Relaxed surfaces of MoSi2 (P6222)

Miller indices refer to the conventional cell with roughly a = 4.6 Å, c = 6.6 Å. A slab's termination, or an adsorbate's site, needn't be the most stable one. Unless it was free, the lattice is the bulk crystal's, which may come from another functional.

A (0001) slab (6 Mo and 12 Si atoms), relaxed in r2SCAN:
18
Lattice="4.5841 0 0 -2.292 3.9699 0 0 0 25.5409" pbc="T T F"
Si 0.046 1.363 7.259
Si 2.246 2.607 7.259
Mo 2.292 0 7.452
Si 3.488 0.658 9.473
Mo 1.146 1.985 9.526
Si -1.196 3.312 9.473
Si 1.127 0.641 11.675
Mo -1.146 1.985 11.683
Si 1.165 3.329 11.675
Mo 2.292 0 13.857
Si -0.008 1.296 13.866
Si 2.3 2.674 13.866
Mo 1.146 1.985 16.015
Si 3.466 0.62 16.068
Si -1.174 3.35 16.068
Mo -1.146 1.985 18.089
Si 1.157 0.722 18.282
Si 1.135 3.248 18.282

A (11-21) slab (15 Mo and 30 Si atoms), relaxed in r2SCAN:
45
Lattice="7.9399 0 0 3.9699 6.9645 0 0 0 23.9953" pbc="T T F"
Si 3.294 2.476 7.291
Si 8.526 2.461 7.352
Mo 5.955 2.479 7.465
Si 1.462 0.121 7.552
Si 10.502 6.918 7.567
Mo 3.963 0.074 7.78
Si 7.311 4.564 7.912
Si 4.592 4.501 7.966
Mo 9.908 4.505 8.092
Si 7.273 1.697 9.409
Mo 1.983 1.717 9.529
Si 4.631 1.722 9.502
Mo 4.014 6.211 9.783
Si 6.656 6.209 9.768
Si 9.235 6.238 9.827
Si 8.557 3.797 10.124
Si 3.319 3.778 10.192
Mo 5.956 3.793 10.23
Si 3.326 0.928 11.612
Mo 5.971 0.934 11.625
Si 0.652 0.937 11.656
Si 5.276 5.456 11.998
Mo 7.957 5.456 11.998
Si 10.635 5.456 11.998
Si 4.622 3.011 12.34
Mo 2.001 3.013 12.37
Si 7.296 3.019 12.383
Mo 1.986 0.155 13.765
Si 7.289 0.169 13.803
Si 4.587 0.15 13.871
Mo 4.014 4.701 14.212
Si 6.656 4.703 14.227
Si 9.235 4.673 14.169
Mo 5.953 2.23 14.466
Si 8.601 2.225 14.494
Si 3.304 2.251 14.586
Mo 9.908 6.407 15.904
Si 4.592 6.41 16.029
Si 7.311 6.348 16.083
Mo 7.933 3.873 16.215
Si 5.431 3.826 16.443
Si 2.562 3.994 16.428
Mo 1.985 1.469 16.53
Si 4.556 1.487 16.643
Si 7.264 1.471 16.704

A (10-11) slab (12 Mo and 24 Si atoms), relaxed in r2SCAN:
36
Lattice="4.5841 0 0 2.292 7.6819 0 0 0 28.1939" pbc="T T F"
Si 3.433 6.798 7.4
Si 4.64 4.44 7.909
Si 3.354 1.585 8.428
Mo 5.715 6.739 8.495
Mo 2.326 3.81 9.013
Mo 1.154 0.886 9.616
Si 3.463 5.964 9.633
Si 4.583 3.092 10.014
Si 3.408 0.205 10.709
Si 5.689 5.316 10.658
Si 2.304 2.404 11.268
Mo 3.449 4.611 11.842
Si 3.46 7.206 11.806
Mo 4.582 1.712 12.421
Si 1.17 3.919 12.967
Mo 5.735 6.477 12.954
Si 2.293 1.037 13.514
Si 3.417 3.245 14.09
Si 3.417 5.789 14.103
Si 4.585 0.315 14.68
Mo 1.15 2.557 15.24
Si 5.754 5.115 15.227
Mo 4.582 7.322 15.774
Si 3.459 1.828 16.387
Mo 3.448 4.423 16.352
Si 2.304 6.629 16.926
Si 1.116 1.147 17.484
Si 5.689 3.719 17.536
Si 4.583 5.942 18.181
Mo 3.446 0.466 18.577
Si 3.464 3.07 18.56
Mo 2.326 5.224 19.182
Mo 1.132 2.295 19.698
Si 3.353 7.449 19.766
Si 4.639 4.593 20.285
Si 3.433 2.237 20.792

A (11-20) slab (30 Mo and 60 Si atoms), relaxed in r2SCAN:
90
Lattice="7.9399 0 0 0 13.1531 0 0 0 26.0402" pbc="T T F"
Si 5.261 0.163 7.221
Si 2.679 12.99 7.221
Mo 0 0 7.419
Si 0.653 2.196 8.342
Si 7.287 10.957 8.342
Si 3.378 2.161 8.402
Si 4.653 4.363 8.421
Si 7.377 4.352 8.426
Si 0.563 8.801 8.426
Si 3.287 8.79 8.421
Si 4.561 10.992 8.402
Mo 5.992 2.198 8.539
Mo 1.948 10.955 8.539
Mo 2.028 4.29 8.57
Mo 5.912 8.863 8.57
Si 6.546 6.5 9.333
Si 1.394 6.653 9.333
Mo 3.97 0 9.623
Si 1.293 0.051 9.552
Mo 3.97 6.577 9.577
Si 6.647 13.102 9.552
Si 7.33 2.172 10.678
Si 0.678 4.388 10.653
Si 3.32 4.356 10.723
Mo 5.971 4.368 10.736
Mo 1.969 8.785 10.736
Si 4.62 8.797 10.723
Si 7.262 8.765 10.653
Si 0.61 10.981 10.678
Mo 2.001 2.152 10.77
Si 4.638 2.187 10.754
Si 3.302 10.966 10.754
Mo 5.939 11.001 10.77
Mo 0 6.577 11.815
Si 2.672 6.571 11.791
Si 5.268 6.582 11.791
Mo 0 0 11.918
Si 5.262 0.011 11.93
Si 2.677 13.142 11.93
Si 3.339 2.19 13.018
Mo 5.963 2.192 13.038
Mo 1.993 4.384 13.002
Si 4.629 4.399 12.978
Si 7.309 4.386 13.022
Si 0.631 8.767 13.022
Si 3.311 8.754 12.978
Mo 5.946 8.769 13.002
Mo 1.976 10.961 13.038
Si 4.601 10.963 13.018
Si 0.659 2.177 13.062
Si 7.281 10.976 13.062
Si 1.293 6.565 14.11
Mo 3.97 6.577 14.122
Si 6.647 6.588 14.11
Mo 3.97 0 14.225
Si 6.642 0.005 14.249
Si 1.298 13.148 14.249
Mo 2.001 2.209 15.304
Si 7.29 2.221 15.317
Si 0.668 4.389 15.286
Mo 5.971 4.424 15.27
Mo 1.969 8.729 15.27
Si 7.272 8.764 15.286
Si 0.65 10.932 15.317
Mo 5.939 10.944 15.304
Si 4.648 2.188 15.387
Si 3.36 4.404 15.362
Si 4.58 8.749 15.362
Si 3.292 10.965 15.387
Mo 0 6.577 16.417
Mo 0 0 16.463
Si 5.263 6.525 16.488
Si 2.677 6.628 16.488
Si 2.576 0.077 16.707
Si 5.363 13.077 16.707
Mo 5.998 2.287 17.47
Mo 2.022 4.378 17.502
Mo 5.918 8.775 17.502
Mo 1.942 10.866 17.47
Si 0.683 2.213 17.619
Si 3.407 2.225 17.614
Si 7.348 4.415 17.639
Si 0.591 8.738 17.639
Si 4.533 10.928 17.614
Si 7.257 10.94 17.619
Si 4.623 4.381 17.698
Si 3.317 8.772 17.698
Mo 3.97 6.577 18.621
Si 1.291 6.413 18.819
Si 6.648 6.74 18.819
